Relaxed structures from a DFT study of As on Si's site next to F on C's site in SiC (P63mc)

They can include metastable forms and reference structures, such as a clean host or a free molecule. Learned potentials proposed many of the starting structures, and made any amorphous part.

A periodic cell (AsC199FSi199), relaxed in HSE06:
400
Lattice="15.3642 0 0 -7.6821 13.3058 0 0 0 20.1129" pbc="T T T"
Si -0.009 0.014 0.018
Si 3.065 0.006 0.005
Si 6.14 0.005 -0.001
Si 12.286 0.004 0
Si 1.522 2.665 0.015
Si 4.601 2.665 0.003
Si 13.819 2.669 0.008
Si 3.067 5.326 0.002
Si 6.141 5.326 0
Si 4.606 7.987 0.001
Si 7.678 7.988 0
Si 3.069 10.649 -0.002
Si 6.141 10.651 0.004
Si 9.212 10.653 0.003
C 3.06 0.01 1.891
C 6.136 0.007 1.885
C 9.21 0.004 1.881
C 12.283 0.003 1.884
C 15.349 0.023 1.913
C 1.511 2.667 1.909
C 4.594 2.667 1.89
C 7.669 2.667 1.88
C 10.741 2.668 1.882
C 13.806 2.679 1.896
C -0.001 5.337 1.874
C 3.065 5.328 1.889
C 6.138 5.327 1.886
C 9.212 5.329 1.883
C 12.279 5.339 1.876
C -1.542 7.997 1.876
C 1.533 7.992 1.88
C 4.604 7.988 1.887
C 7.675 7.99 1.886
C 10.744 7.997 1.877
C 3.068 10.649 1.884
C -3.081 10.655 1.883
C -0.006 10.653 1.881
C 6.139 10.651 1.891
C 9.208 10.658 1.889
Si 3.053 1.783 2.524
Si 6.132 1.781 2.514
Si 9.203 1.778 2.508
Si 12.272 1.776 2.518
Si 1.526 4.445 2.519
Si 4.601 4.441 2.516
Si 7.675 4.44 2.512
Si 10.749 4.442 2.511
Si -1.543 4.464 2.499
Si -3.082 7.117 2.501
Si -0.006 7.112 2.505
Si 3.066 7.103 2.515
Si 6.14 7.101 2.515
Si 9.213 7.103 2.511
Si -4.618 9.77 2.51
Si -1.544 9.77 2.508
Si 1.53 9.765 2.509
Si 4.603 9.762 2.516
Si 7.675 9.763 2.517
Si -6.16 12.433 2.524
Si -3.084 12.429 2.515
Si -0.009 12.426 2.511
Si 3.064 12.423 2.512
Si 6.135 12.425 2.524
Si -0.04 1.803 2.572
C 3.041 1.786 4.417
C 6.124 1.781 4.405
C 9.186 1.774 4.392
C 12.237 1.752 4.398
C 1.524 4.45 4.415
C 4.6 4.441 4.409
C 7.677 4.439 4.404
C 10.755 4.441 4.404
C -1.544 4.526 4.371
C -3.087 7.142 4.384
C -0.003 7.129 4.396
C 3.066 7.102 4.408
C 6.141 7.098 4.407
C 9.215 7.102 4.403
C -4.62 9.777 4.4
C -1.544 9.778 4.399
C 1.527 9.766 4.399
C 4.602 9.757 4.41
C 7.676 9.759 4.41
C -6.167 12.439 4.416
C -3.088 12.432 4.407
C -0.013 12.426 4.403
C 3.056 12.413 4.405
C 6.132 12.415 4.42
C -0.102 1.837 4.498
Si 3.057 0.011 5.033
Si 6.134 0.008 5.026
Si 9.205 0.004 5.023
Si 15.336 0.015 5.049
Si 1.493 2.674 5.04
Si 4.59 2.667 5.031
Si 7.664 2.664 5.024
Si 10.72 2.652 5.017
Si 3.066 5.328 5.032
Si 6.142 5.323 5.027
Si 9.217 5.325 5.023
Si -3.082 5.379 5.007
Si -0.001 5.365 5.01
Si -4.619 8.005 5.021
Si -1.544 8.008 5.016
Si 1.535 7.999 5.026
Si 4.605 7.982 5.03
Si 7.68 7.982 5.028
Si 3.061 10.64 5.024
Si 6.14 10.637 5.035
Si -3.082 10.658 5.024
Si -0.007 10.655 5.023
Si 9.21 10.653 5.027
Si 4.59 13.287 5.031
Si 13.613 2.818 5.096
F 13.826 1.763 6.761
C 3.07 0 6.921
C 6.142 0.003 6.913
C 10.712 2.631 6.894
C 1.575 2.651 6.931
C 4.613 2.662 6.917
C 7.672 2.661 6.91
C 3.078 5.323 6.92
C 6.149 5.317 6.914
C 9.225 5.317 6.908
C -3.084 5.433 6.883
C 0.046 5.453 6.901
C -4.612 7.997 6.907
C -1.533 8.019 6.903
C 1.547 8.006 6.912
C 4.609 7.97 6.918
C 7.687 7.968 6.916
C -6.12 10.604 6.913
C 3.048 10.605 6.911
C 6.146 10.606 6.926
C -3.073 10.654 6.912
C -0.003 10.653 6.91
C 4.556 13.171 6.931
C 7.733 13.173 6.946
C 1.532 13.298 6.91
Si 12.289 3.614 7.258
Si 4.61 0.889 7.545
Si 7.682 0.887 7.538
Si 10.753 0.866 7.543
Si 6.148 3.544 7.542
Si 9.216 3.538 7.535
As -0.035 3.624 7.55
Si 4.617 6.2 7.546
Si 7.689 6.196 7.541
Si 10.749 6.233 7.536
Si -1.535 6.261 7.531
Si 6.149 8.839 7.548
Si 9.228 8.85 7.544
Si -3.075 8.881 7.537
Si 0.007 8.885 7.539
Si 3.072 8.857 7.546
Si -4.606 11.526 7.546
Si -1.537 11.536 7.541
Si 1.532 11.526 7.541
Si 1.534 0.863 7.568
Si 3.09 3.55 7.557
Si 1.571 6.254 7.551
Si 4.57 11.434 7.554
Si 7.723 11.432 7.558
Si 13.826 0.435 7.652
C 12.35 3.522 9.286
C 13.844 0.831 9.444
C 4.615 0.884 9.438
C 7.69 0.882 9.432
C 10.767 0.87 9.43
C 3.094 3.547 9.444
C 6.159 3.542 9.436
C 9.236 3.541 9.424
C -1.516 6.213 9.421
C 1.555 6.218 9.44
C 4.62 6.202 9.439
C 7.693 6.198 9.433
C 10.767 6.199 9.424
C -3.067 8.868 9.432
C 0.008 8.871 9.433
C 3.08 8.862 9.44
C 6.154 8.851 9.44
C 9.229 8.854 9.437
C -4.605 11.525 9.439
C -1.532 11.53 9.434
C 1.543 11.525 9.435
C 4.613 11.502 9.446
C 1.541 0.882 9.454
C 0.055 3.57 9.513
C 7.695 11.498 9.45
Si -1.522 2.65 10.009
Si 10.798 2.66 9.995
Si -3.048 5.293 9.996
Si 9.233 5.312 10.048
Si 1.575 2.659 10.082
Si 4.626 2.657 10.062
Si 7.699 2.657 10.052
Si 0.023 5.347 10.077
Si 3.084 5.321 10.064
Si 6.157 5.315 10.057
Si -4.597 7.969 10.054
Si -1.528 7.984 10.052
Si 1.543 7.986 10.063
Si 4.615 7.973 10.062
Si 7.692 7.968 10.059
Si -6.131 10.622 10.068
Si -3.066 10.64 10.057
Si 0.004 10.643 10.057
Si 3.072 10.63 10.066
Si 6.153 10.619 10.069
Si -7.654 13.272 10.083
Si -4.598 13.298 10.064
Si -1.529 13.303 10.056
Si 1.542 13.3 10.053
Si 4.599 13.276 10.075
C -1.527 2.646 11.91
C 4.619 2.656 11.947
C 7.693 2.657 11.938
C 10.779 2.659 11.903
C -3.06 5.303 11.903
C 3.08 5.319 11.948
C 6.153 5.317 11.943
C 9.228 5.316 11.935
C -4.6 7.974 11.939
C -1.529 7.98 11.938
C 1.541 7.982 11.948
C 4.614 7.977 11.947
C 7.689 7.975 11.945
C -3.067 10.64 11.943
C 0.005 10.642 11.943
C 3.076 10.637 11.95
C -4.601 13.299 11.949
C -1.53 13.303 11.943
C 1.544 13.301 11.939
C 4.615 13.292 11.95
C 1.552 2.653 11.959
C 0.009 5.327 11.954
C -6.136 10.634 11.951
C 6.152 10.633 11.952
C -7.672 13.29 11.956
Si 10.769 4.427 12.55
Si 0.008 1.767 12.567
Si 3.086 1.767 12.583
Si 6.157 1.771 12.572
Si 9.236 1.775 12.553
Si 12.301 1.77 12.557
Si -1.53 4.425 12.553
Si 1.545 4.433 12.578
Si 4.617 4.431 12.575
Si 7.692 4.431 12.568
Si -3.064 7.081 12.554
Si 0.005 7.098 12.579
Si 3.077 7.093 12.577
Si 6.152 7.09 12.574
Si 9.227 7.088 12.569
Si -4.599 9.748 12.574
Si 4.613 9.75 12.578
Si 7.69 9.747 12.578
Si -1.532 9.754 12.571
Si 1.539 9.754 12.577
Si -6.133 12.408 12.582
Si -3.064 12.414 12.574
Si 0.006 12.417 12.571
Si 3.075 12.411 12.576
Si 6.152 12.406 12.58
C 10.761 4.432 14.448
C 0.002 1.771 14.46
C 3.079 1.771 14.471
C 6.151 1.773 14.463
C 9.228 1.775 14.45
C 12.297 1.772 14.453
C -1.533 4.429 14.45
C 1.541 4.433 14.467
C 4.613 4.433 14.466
C 7.686 4.434 14.459
C -3.068 7.088 14.451
C 0.003 7.096 14.467
C 3.075 7.094 14.467
C 6.149 7.094 14.465
C 9.222 7.093 14.46
C -4.605 9.754 14.465
C -1.534 9.756 14.462
C 1.538 9.757 14.466
C 4.612 9.755 14.468
C 7.686 9.754 14.468
C -6.141 12.415 14.47
C -3.069 12.417 14.466
C 0.003 12.418 14.462
C 3.076 12.416 14.465
C 6.149 12.414 14.468
Si 6.149 0 15.085
Si 9.222 0.002 15.081
Si 12.294 -0.001 15.084
Si -1.534 2.659 15.081
Si 1.539 2.659 15.087
Si 4.614 2.66 15.089
Si 7.689 2.66 15.079
Si 10.761 2.661 15.076
Si -3.069 5.317 15.075
Si 0.001 5.319 15.082
Si 3.076 5.32 15.088
Si 6.15 5.32 15.085
Si 9.224 5.319 15.077
Si -4.605 7.978 15.08
Si -1.536 7.981 15.081
Si 1.539 7.983 15.087
Si 4.612 7.981 15.088
Si 7.686 7.979 15.086
Si -6.142 10.641 15.089
Si -3.07 10.643 15.086
Si 0.001 10.644 15.085
Si 3.075 10.643 15.087
Si 6.149 10.641 15.09
Si -7.679 13.304 15.088
Si -4.605 13.303 15.092
C -0.001 0.003 16.974
C 3.071 0.002 16.977
C 6.144 0.002 16.971
C 9.218 0.003 16.967
C 12.292 0.002 16.97
C -1.538 2.662 16.968
C 1.534 2.661 16.973
C 4.608 2.662 16.974
C 7.682 2.662 16.967
C 10.755 2.662 16.964
C -3.073 5.322 16.963
C -0.002 5.322 16.968
C 3.073 5.322 16.973
C 6.146 5.323 16.971
C 9.219 5.322 16.964
C -4.609 7.984 16.966
C -1.539 7.985 16.967
C 1.537 7.985 16.971
C 4.61 7.984 16.973
C 7.682 7.983 16.971
C -6.147 10.647 16.975
C -3.074 10.647 16.971
C -0.001 10.647 16.969
C 3.073 10.646 16.971
C 6.147 10.646 16.975
Si 1.533 0.889 17.607
Si 4.608 0.889 17.603
Si 7.681 0.889 17.598
Si 10.754 0.89 17.597
Si 13.826 0.89 17.603
Si -0.003 3.549 17.601
Si 3.069 3.548 17.605
Si 6.145 3.549 17.599
Si 9.218 3.549 17.595
Si 12.29 3.55 17.596
Si -1.538 6.211 17.595
Si 1.536 6.211 17.597
Si 4.609 6.21 17.601
Si 7.682 6.209 17.598
Si 10.754 6.211 17.593
Si -3.075 8.873 17.597
Si -0.001 8.873 17.596
Si 3.073 8.872 17.6
Si 6.146 8.872 17.602
Si 9.217 8.872 17.599
Si -4.611 11.534 17.603
Si -1.538 11.534 17.599
Si 1.535 11.534 17.597
Si 4.609 11.534 17.6
Si 7.681 11.536 17.606
C 1.528 0.893 19.501
C 4.603 0.891 19.494
C 7.677 0.891 19.489
C 10.751 0.891 19.489
C 13.822 0.895 19.496
C -0.008 3.553 19.494
C 3.062 3.55 19.499
C 6.138 3.551 19.491
C 9.212 3.552 19.487
C 12.285 3.554 19.489
C -1.541 6.215 19.486
C 1.534 6.215 19.486
C 4.605 6.212 19.493
C 7.678 6.213 19.49
C 10.749 6.216 19.484
C -3.078 8.877 19.487
C -0.003 8.876 19.486
C 3.071 8.875 19.49
C 6.142 8.875 19.493
C 9.212 8.878 19.49
C -4.615 11.538 19.494
C -1.541 11.537 19.49
C 1.533 11.536 19.488
C 4.606 11.536 19.491
C 7.676 11.543 19.501
Si 9.214 0.004 20.109
Si 7.675 2.666 20.109
Si 10.748 2.666 20.111
Si -0.003 5.33 20.106
Si 9.214 5.326 20.11
Si 12.284 5.33 20.106
Si -1.541 7.99 20.105
Si 1.534 7.989 20.108
Si 10.748 7.991 20.107
Si -0.004 10.65 20.108
Si -3.078 10.651 20.111

A periodic cell (AsC199FSi199, charge +2), relaxed in DD-r2SCAN (15.1% exact exchange):
400
Lattice="15.3472 0 0 -7.6736 13.2911 0 0 0 20.0951" pbc="T T T"
C -0.005 0.008 1.877
C 3.074 0.008 1.877
C 6.139 0.001 1.882
C 9.208 0 1.883
C 12.277 0.001 1.882
C -1.536 2.66 1.882
C 1.534 2.663 1.881
C 4.605 2.66 1.882
C 7.674 2.657 1.883
C 10.743 2.657 1.883
C 0 5.319 1.882
C 3.069 5.319 1.882
C 6.139 5.314 1.881
C 9.208 5.313 1.882
C 12.278 5.314 1.881
C -1.534 7.976 1.883
C 1.534 7.977 1.884
C 4.603 7.976 1.883
C 7.671 7.966 1.878
C 10.745 7.966 1.878
C -6.139 10.634 1.905
C -3.064 10.636 1.879
C 0 10.634 1.884
C 3.069 10.634 1.884
C 6.133 10.636 1.879
Si -0.002 1.785 2.505
Si 3.071 1.785 2.505
Si 6.139 1.775 2.508
Si 9.208 1.772 2.51
Si 12.277 1.775 2.508
Si -1.533 4.432 2.507
Si 1.534 4.436 2.508
Si 4.602 4.432 2.507
Si 7.672 4.427 2.509
Si 10.744 4.427 2.509
Si -3.061 7.08 2.504
Si 0.002 7.09 2.509
Si 3.067 7.09 2.509
Si 6.13 7.08 2.504
Si 9.208 7.078 2.503
Si -4.577 9.728 2.465
Si -1.529 9.745 2.508
Si 1.534 9.747 2.509
Si 4.597 9.745 2.508
Si 7.646 9.728 2.465
Si -6.139 12.442 2.469
Si -3.065 12.411 2.502
Si 0.001 12.406 2.509
Si 3.068 12.406 2.509
Si 6.134 12.411 2.502
C 0.002 1.779 4.399
C 3.067 1.779 4.399
C 6.137 1.773 4.401
C 9.208 1.771 4.402
C 12.279 1.773 4.401
C -1.532 4.433 4.398
C 1.534 4.437 4.4
C 4.601 4.433 4.398
C 7.672 4.427 4.401
C 10.744 4.427 4.401
C -3.064 7.082 4.396
C -0.001 7.094 4.402
C 3.069 7.094 4.402
C 6.133 7.082 4.396
C 9.208 7.081 4.4
C -4.589 9.728 4.398
C -1.542 9.75 4.405
C 1.534 9.749 4.403
C 4.611 9.75 4.405
C 7.658 9.728 4.398
C -6.139 12.423 4.396
C -3.071 12.409 4.399
C -0.001 12.406 4.402
C 3.07 12.406 4.402
C 6.139 12.409 4.399
Si 9.208 10.621 4.602
Si 3.09 0.021 5.016
Si 6.146 0.006 5.02
Si 9.208 0.001 5.022
Si 12.27 0.006 5.02
Si 15.326 0.021 5.016
Si -1.538 2.667 5.019
Si 1.534 2.671 5.02
Si 4.607 2.667 5.019
Si 7.674 2.655 5.023
Si 10.742 2.655 5.023
Si 0 5.322 5.022
Si 3.069 5.322 5.022
Si 6.136 5.307 5.022
Si 9.208 5.3 5.024
Si 12.281 5.307 5.022
Si 7.666 7.937 5.011
Si 10.75 7.937 5.011
Si -1.533 7.974 5.022
Si 1.534 7.978 5.023
Si 4.602 7.974 5.022
Si -3.062 10.647 5.012
Si 0.001 10.636 5.02
Si 3.068 10.636 5.02
Si 6.131 10.647 5.012
C 6.138 0.003 6.907
C 12.278 0.003 6.907
C -0.028 0.067 6.906
C 3.097 0.067 6.906
C -1.539 2.679 6.904
C 1.534 2.681 6.905
C 4.608 2.679 6.904
C 7.672 2.652 6.908
C 10.744 2.652 6.908
C -3.061 5.301 6.906
C 0 5.327 6.906
C 3.069 5.327 6.906
C 6.13 5.301 6.906
C 9.208 5.297 6.909
C -4.556 7.893 6.894
C 7.625 7.893 6.894
C -1.539 7.979 6.907
C 1.534 7.98 6.907
C 4.608 7.979 6.907
C -3.118 10.634 6.902
C -0.008 10.631 6.905
C 3.077 10.631 6.905
C 6.187 10.634 6.902
C 1.534 13.287 6.907
F -6.139 11.374 6.99
Si 1.534 0.934 7.547
Si 4.634 0.934 7.542
Si 7.679 0.884 7.54
Si 10.737 0.884 7.54
Si 13.782 0.934 7.542
Si 6.141 3.543 7.54
Si 9.208 3.528 7.54
Si 12.275 3.543 7.54
Si -0.003 3.562 7.539
Si 3.072 3.562 7.539
Si -1.537 6.201 7.539
Si 1.534 6.209 7.538
Si 4.606 6.201 7.539
Si 7.664 6.15 7.547
Si 10.752 6.15 7.547
Si -3.068 8.845 7.547
Si 6.136 8.845 7.547
As 9.208 8.839 7.497
Si 0 8.859 7.54
Si 3.069 8.859 7.54
Si -1.526 11.528 7.543
Si 1.534 11.521 7.54
Si 4.595 11.528 7.543
Si -4.457 11.678 7.61
Si 7.525 11.678 7.61
C 1.534 0.895 9.43
C 4.606 0.891 9.429
C 7.673 0.882 9.427
C 10.743 0.882 9.427
C 13.81 0.891 9.429
C -0.002 3.548 9.427
C 3.07 3.548 9.427
C 6.139 3.541 9.428
C 9.208 3.536 9.428
C 12.277 3.541 9.428
C -1.537 6.202 9.427
C 1.534 6.205 9.427
C 4.606 6.202 9.427
C 7.672 6.188 9.43
C 10.744 6.188 9.43
C -3.077 8.857 9.428
C -0.002 8.86 9.427
C 3.071 8.86 9.427
C 6.146 8.857 9.428
C -4.606 11.526 9.425
C -1.539 11.517 9.426
C 1.534 11.517 9.426
C 4.608 11.517 9.426
C 7.675 11.526 9.425
C 9.208 8.827 9.472
Si 0 0.025 10.067
Si 3.069 0.025 10.067
Si 6.141 0.002 10.055
Si 12.275 0.002 10.055
Si -1.536 2.665 10.056
Si 1.534 2.673 10.055
Si 4.605 2.665 10.056
Si 7.673 2.654 10.053
Si 10.743 2.654 10.053
Si -3.066 5.309 10.056
Si 0 5.32 10.052
Si 3.069 5.32 10.052
Si 6.135 5.309 10.056
Si 9.208 5.304 10.057
Si 7.661 7.947 10.067
Si 10.755 7.947 10.067
Si -1.532 7.97 10.053
Si 1.534 7.974 10.052
Si 4.601 7.97 10.053
Si -3.059 10.623 10.061
Si 0.002 10.63 10.052
Si 3.067 10.63 10.052
Si 6.128 10.623 10.061
Si 9.208 10.624 10.053
Si 1.534 13.289 10.053
C 0 0.001 11.936
C 3.069 0.001 11.936
C 6.138 -0.001 11.933
C 12.278 -0.001 11.933
C -1.534 2.659 11.935
C 1.534 2.661 11.934
C 4.603 2.659 11.935
C 7.673 2.656 11.934
C 10.743 2.656 11.934
C -3.069 5.314 11.935
C 0 5.318 11.933
C 3.069 5.318 11.933
C 6.138 5.314 11.935
C 9.208 5.312 11.935
C -4.602 7.969 11.939
C -1.536 7.974 11.933
C 1.534 7.976 11.932
C 4.605 7.974 11.933
C 7.671 7.969 11.939
C -6.139 10.632 11.924
C -3.072 10.632 11.932
C -0.001 10.633 11.931
C 3.07 10.633 11.931
C 6.141 10.632 11.932
C 1.534 13.29 11.933
Si 0 1.778 12.567
Si 3.069 1.778 12.567
Si 6.139 1.772 12.565
Si 9.208 1.771 12.564
Si 12.277 1.772 12.565
Si -1.534 4.431 12.566
Si 1.534 4.434 12.565
Si 4.602 4.431 12.566
Si 7.672 4.427 12.565
Si 10.744 4.427 12.565
Si -3.066 7.084 12.569
Si 0.001 7.089 12.564
Si 3.068 7.089 12.564
Si 6.134 7.084 12.569
Si 9.208 7.081 12.568
Si -4.603 9.742 12.564
Si -1.533 9.745 12.564
Si 1.534 9.746 12.563
Si 4.602 9.745 12.564
Si 7.672 9.742 12.564
Si -6.139 12.406 12.565
Si -3.067 12.406 12.566
Si 0.001 12.405 12.564
Si 3.068 12.405 12.564
Si 6.136 12.406 12.566
C -4.606 9.746 14.45
C 7.674 9.746 14.45
C -6.139 12.403 14.45
C 0 1.772 14.452
C 3.069 1.772 14.452
C 6.138 1.771 14.451
C 9.208 1.771 14.451
C 12.278 1.771 14.451
C -1.534 4.43 14.452
C 1.534 4.431 14.452
C 4.603 4.43 14.452
C 7.673 4.429 14.452
C 10.743 4.429 14.452
C -3.069 7.087 14.454
C 0 7.089 14.451
C 3.069 7.089 14.451
C 6.138 7.087 14.454
C 9.208 7.087 14.453
C -1.536 9.747 14.451
C 1.534 9.747 14.45
C 4.605 9.747 14.451
C -3.07 12.404 14.451
C 0 12.405 14.451
C 3.069 12.405 14.451
C 6.139 12.404 14.451
Si -0.001 0 15.072
Si 3.07 0 15.072
Si 6.14 0 15.072
Si 9.208 0 15.072
Si 12.276 0 15.072
Si -1.535 2.659 15.073
Si 1.534 2.66 15.073
Si 4.604 2.659 15.073
Si 7.674 2.657 15.073
Si 10.743 2.657 15.073
Si -3.069 5.315 15.074
Si 0 5.317 15.073
Si 3.069 5.317 15.073
Si 6.138 5.315 15.074
Si 9.208 5.313 15.073
Si -4.604 7.972 15.073
Si -1.534 7.974 15.073
Si 1.534 7.975 15.072
Si 4.603 7.974 15.073
Si 7.673 7.972 15.073
Si -6.139 10.632 15.072
Si -3.07 10.633 15.072
Si 0 10.633 15.072
Si 3.069 10.633 15.072
Si 6.138 10.633 15.072
C 0 0 16.956
C 3.069 0 16.956
C 6.139 0 16.955
C 9.208 -0.001 16.956
C 12.277 0 16.955
C -1.535 2.658 16.956
C 1.534 2.659 16.956
C 4.604 2.658 16.956
C 7.673 2.657 16.956
C 10.743 2.657 16.956
C -3.069 5.316 16.956
C 0 5.317 16.956
C 3.069 5.317 16.956
C 6.138 5.316 16.956
C 9.208 5.315 16.956
C -4.605 7.974 16.956
C -1.535 7.975 16.956
C 1.534 7.975 16.955
C 4.603 7.975 16.956
C 7.673 7.974 16.956
C -6.139 10.633 16.956
C -3.07 10.633 16.956
C 0 10.633 16.955
C 3.069 10.633 16.955
C 6.139 10.633 16.956
Si 1.534 0.888 17.58
Si 4.605 0.887 17.58
Si 7.674 0.886 17.582
Si 10.742 0.886 17.582
Si 13.811 0.887 17.58
Si -0.001 3.546 17.582
Si 3.069 3.546 17.582
Si 6.139 3.544 17.582
Si 9.208 3.543 17.582
Si 12.277 3.544 17.582
Si -1.535 6.202 17.582
Si 1.534 6.203 17.583
Si 4.604 6.202 17.582
Si 7.673 6.2 17.58
Si 10.743 6.2 17.58
Si -3.069 8.86 17.58
Si 0 8.861 17.582
Si 3.068 8.861 17.582
Si 6.137 8.86 17.58
Si 9.208 8.86 17.58
Si -4.604 11.519 17.58
Si -1.534 11.519 17.58
Si 1.534 11.519 17.582
Si 4.602 11.519 17.58
Si 7.673 11.519 17.58
C 1.534 0.888 19.472
C 4.606 0.887 19.472
C 7.674 0.886 19.473
C 10.742 0.886 19.473
C 13.811 0.887 19.472
C -0.001 3.546 19.473
C 3.07 3.546 19.473
C 6.139 3.544 19.473
C 9.208 3.543 19.474
C 12.277 3.544 19.473
C -1.535 6.203 19.474
C 1.534 6.204 19.473
C 4.604 6.203 19.474
C 7.674 6.2 19.472
C 10.742 6.2 19.472
C -3.069 8.861 19.473
C 0 8.861 19.474
C 3.069 8.861 19.474
C 6.138 8.861 19.473
C 9.208 8.861 19.477
C -4.605 11.52 19.476
C -1.534 11.52 19.472
C 1.534 11.519 19.474
C 4.603 11.52 19.473
C 7.674 11.52 19.476
Si -0.003 0.006 20.081
Si 3.072 0.006 20.081
Si 6.14 0.002 20.089
Si 9.208 0 20.092
Si 12.276 0.002 20.089
Si -1.536 2.661 20.09
Si 1.534 2.663 20.089
Si 4.604 2.661 20.09
Si 7.673 2.658 20.091
Si 10.743 2.658 20.091
Si -3.069 5.315 20.089
Si 0 5.318 20.091
Si 3.069 5.318 20.091
Si 6.138 5.315 20.089
Si 9.208 5.313 20.089
Si -4.602 7.969 20.081
Si -1.533 7.974 20.09
Si 1.534 7.975 20.092
Si 4.602 7.974 20.09
Si 7.671 7.969 20.081
Si -6.139 10.634 20.081
Si -3.065 10.633 20.082
Si 0.001 10.632 20.091
Si 3.068 10.632 20.091
Si 6.134 10.633 20.082
